Relaxed structures: phosphorene on ZrS2

In the stack, the two sheets are strained by up to about 3% to share a cell.

The stack (P48S30Zr15), relaxed in r2SCAN+rVV10:
93
Lattice="9.7869 0 0 -3.3775 18.1957 0 0 0 22.3577" pbc="T T F"
S 4.2 0.808 7.009
S 0.713 2.018 7.01
S 7.013 3.233 7.01
S 3.525 4.447 7.007
S 0.037 5.658 7.009
S 6.336 6.872 7.01
S 2.85 8.084 7.009
S -0.637 9.299 7.009
S 5.661 10.512 7.008
S 2.173 11.723 7.01
S -1.313 12.938 7.009
S 4.986 14.149 7.009
S 1.498 15.364 7.011
S -1.988 16.577 7.008
S 4.31 17.788 7.009
Zr 0 -0.001 8.442
Zr 6.299 1.212 8.44
Zr 2.814 2.429 8.442
Zr -0.674 3.64 8.439
Zr 5.623 4.852 8.44
Zr 2.135 6.065 8.442
Zr -1.35 7.28 8.443
Zr 4.951 8.494 8.438
Zr 1.46 9.703 8.439
Zr 7.759 10.919 8.441
Zr 4.274 12.133 8.443
Zr 0.787 13.342 8.44
Zr -2.702 14.558 8.44
Zr 3.596 15.77 8.439
Zr 0.111 16.985 8.441
S 2.098 0.405 9.878
S 8.397 1.618 9.873
S 4.911 2.835 9.875
S 1.423 4.045 9.878
S 7.726 5.256 9.874
S 4.234 6.471 9.876
S 0.748 7.684 9.877
S 7.048 8.898 9.875
S 3.558 10.111 9.873
S 0.075 11.323 9.877
S 6.372 12.535 9.878
S 2.883 13.749 9.875
S -0.604 14.964 9.874
S 5.697 16.175 9.874
S 2.21 17.389 9.878
P 0.302 0.572 13.267
P 3.568 0.572 13.269
P 6.829 0.573 13.268
P 1.933 2.041 13.267
P 5.197 2.041 13.277
P 8.458 2.046 13.276
P 0.274 5.123 13.268
P 3.538 5.12 13.266
P 6.798 5.12 13.272
P 1.905 6.589 13.267
P 5.169 6.592 13.271
P 8.428 6.592 13.267
P 0.245 9.671 13.267
P 3.508 9.667 13.276
P 6.769 9.672 13.277
P -1.389 11.14 13.269
P 1.877 11.14 13.266
P 5.137 11.14 13.268
P 0.218 14.216 13.27
P 3.482 14.219 13.277
P 6.742 14.222 13.268
P -1.416 15.691 13.268
P 1.847 15.686 13.266
P 5.107 15.689 13.276
P 8.445 2.85 15.366
P 1.92 2.85 15.36
P 5.184 2.851 15.365
P 0.287 4.313 15.361
P 3.551 4.314 15.36
P 6.812 4.314 15.364
P -1.372 7.398 15.36
P 1.892 7.398 15.361
P 5.153 7.398 15.363
P 0.259 8.862 15.36
P 3.521 8.863 15.366
P 6.783 8.862 15.366
P -1.4 11.947 15.362
P 1.863 11.948 15.36
P 5.124 11.948 15.361
P 0.23 13.412 15.362
P 3.492 13.411 15.365
P 6.755 13.411 15.36
P -1.428 16.495 15.361
P 1.834 16.497 15.359
P 5.097 16.496 15.365
P -3.061 17.961 15.361
P 0.201 17.96 15.362
P 3.464 17.961 15.361
